Relaxed crystal structures

NaCaAu4 (F-43m), relaxed in r2SCAN:
{"group": "F-43m", "cell": {"a": 7.902}, "sites": [["Ca", "4a", 0, 0, 0], ["Na", "4c", 0.25, 0.25, 0.25], ["Au", "16e", 0.6247, 0.6247, 0.6247]]}

MgAu5 (Cmmm), relaxed in r2SCAN:
{"group": "Cmmm", "cell": {"a": 4.127, "b": 12.496, "c": 4.043}, "sites": [["Mg", "2a", 0, 0, 0], ["Au", "4i", 0, 0.3378, 0], ["Au", "2c", 0.5, 0, 0.5], ["Au", "4j", 0, 0.1644, 0.5]]}

Li2MgAu3 (P-3m1), relaxed in r2SCAN:
{"group": "P-3m1", "cell": {"a": 4.452, "c": 5.528}, "sites": [["Mg", "1a", 0, 0, 0], ["Li", "2d", "1/3", "2/3", 0.3312], ["Au", "1b", 0, 0, 0.5], ["Au", "2d", "1/3", "2/3", 0.8181]]}

NaBaAu4 (P6/mmm), relaxed in r2SCAN:
{"group": "P6/mmm", "cell": {"a": 4.745, "c": 7.536}, "sites": [["Ba", "1a", 0, 0, 0], ["Na", "1b", 0, 0, 0.5], ["Au", "4h", "1/3", "2/3", 0.2924]]}

RbSrAu4 (P6/mmm), relaxed in r2SCAN:
{"group": "P6/mmm", "cell": {"a": 4.751, "c": 8.591}, "sites": [["Sr", "1a", 0, 0, 0], ["Rb", "1b", 0, 0, 0.5], ["Au", "4h", "1/3", "2/3", 0.2139]]}

Na2CaAu3 (P-3m1), relaxed in r2SCAN:
{"group": "P-3m1", "cell": {"a": 5.005, "c": 6.089}, "sites": [["Ca", "1a", 0, 0, 0], ["Na", "2d", "1/3", "2/3", 0.3557], ["Au", "1b", 0, 0, 0.5], ["Au", "2d", "1/3", "2/3", 0.853]]}

Li2MgAu3 (P4/mmm), relaxed in r2SCAN:
{"group": "P4/mmm", "cell": {"a": 3.192, "c": 9.242}, "sites": [["Mg", "1a", 0, 0, 0], ["Li", "2g", 0, 0, 0.3419], ["Au", "2h", 0.5, 0.5, 0.1805], ["Au", "1d", 0.5, 0.5, 0.5]]}

CsSrAu4 (P6/mmm), relaxed in r2SCAN:
{"group": "P6/mmm", "cell": {"a": 4.772, "c": 8.934}, "sites": [["Sr", "1a", 0, 0, 0], ["Cs", "1b", 0, 0, 0.5], ["Au", "4h", "1/3", "2/3", 0.2031]]}
